Relaxed surfaces of V2AlC (P63/mmc)

Miller indices refer to the conventional cell with roughly a = 2.9 Å, c = 13.1 Å. A slab's termination, or an adsorbate's site, needn't be the most stable one. Unless it was free, the lattice is the bulk crystal's, which may come from another functional.

A (0001) slab (2 Al, 2 C and 4 V atoms), relaxed in RPBE with the first 5 atoms held:
8
Lattice="2.9236 0 0 -1.4618 2.5319 0 0 0 25.6016" pbc="T T F"
V 1.462 0.844 6.071
C 0 0 7.117
V 0 1.688 8.261
Al 1.462 0.844 10.459
V 0 1.688 12.642
C 0 0 13.766
V 1.462 0.844 14.892
Al 0 1.688 17.067

A (0001) slab with H added as an adsorbate (6 Al, 6 C, 1 H and 12 V atoms), relaxed in RPBE with the first 15 atoms held:
25
Lattice="0 5.0638 0 -4.3854 2.5319 0 0 0 25.6016" pbc="T T F"
Al -2.924 1.688 6.034
Al 0 1.688 6.034
Al -1.462 4.22 6.034
V -1.462 0.844 8.21
V -2.924 3.376 8.21
V 0 3.376 8.21
C 0 0 9.336
C -1.462 2.532 9.336
C -2.924 5.064 9.336
V -2.924 1.688 10.459
V 0 1.688 10.459
V -1.462 4.22 10.459
Al -1.462 0.844 12.642
Al -2.924 3.376 12.642
Al 0 3.376 12.642
V -2.924 1.688 14.845
V 0 1.688 14.819
V -1.462 4.22 14.845
C 0 0.007 15.965
C -1.455 2.528 15.965
C -2.93 5.06 15.965
V -1.451 0.85 17.042
V -2.935 3.382 17.042
V 0 3.363 17.042
H 0 1.688 18.044

A (0001) slab with H added as an adsorbate (6 Al, 6 C, 1 H and 12 V atoms), relaxed in RPBE with the first 15 atoms held:
25
Lattice="0 5.0638 0 -4.3854 2.5319 0 0 0 25.6016" pbc="T T F"
Al -2.924 1.688 6.034
Al 0 1.688 6.034
Al -1.462 4.22 6.034
V -1.462 0.844 8.21
V -2.924 3.376 8.21
V 0 3.376 8.21
C 0 0 9.336
C -1.462 2.532 9.336
C -2.924 5.064 9.336
V -2.924 1.688 10.459
V 0 1.688 10.459
V -1.462 4.22 10.459
Al -1.462 0.844 12.642
Al -2.924 3.376 12.642
Al 0 3.376 12.642
V -2.905 1.677 14.835
V 0 1.709 14.835
V -1.48 4.209 14.835
C 0 0 15.866
C -1.462 2.532 16.014
C -2.924 5.064 16.014
V -1.401 0.809 17.043
V -2.984 3.341 17.043
V 0 3.446 17.043
H 0 0 18.177

A (0001) slab with N added as an adsorbate (6 Al, 6 C, 1 N and 12 V atoms), relaxed in RPBE with the first 15 atoms held:
25
Lattice="0 5.0638 0 -4.3854 2.5319 0 0 0 25.6016" pbc="T T F"
Al -2.924 1.688 6.034
Al 0 1.688 6.034
Al -1.462 4.22 6.034
V -1.462 0.844 8.21
V -2.924 3.376 8.21
V 0 3.376 8.21
C 0 0 9.336
C -1.462 2.532 9.336
C -2.924 5.064 9.336
V -2.924 1.688 10.459
V 0 1.688 10.459
V -1.462 4.22 10.459
Al -1.462 0.844 12.642
Al -2.924 3.376 12.642
Al 0 3.376 12.642
V -2.924 1.688 14.789
V 0 1.688 14.842
V -1.462 4.22 14.842
C 0 0 15.951
C -1.461 2.532 15.951
C -2.924 5.063 15.951
V -1.567 0.905 17.069
V -2.924 3.254 17.069
V -4.28 5.969 17.069
N -2.924 1.688 18.153
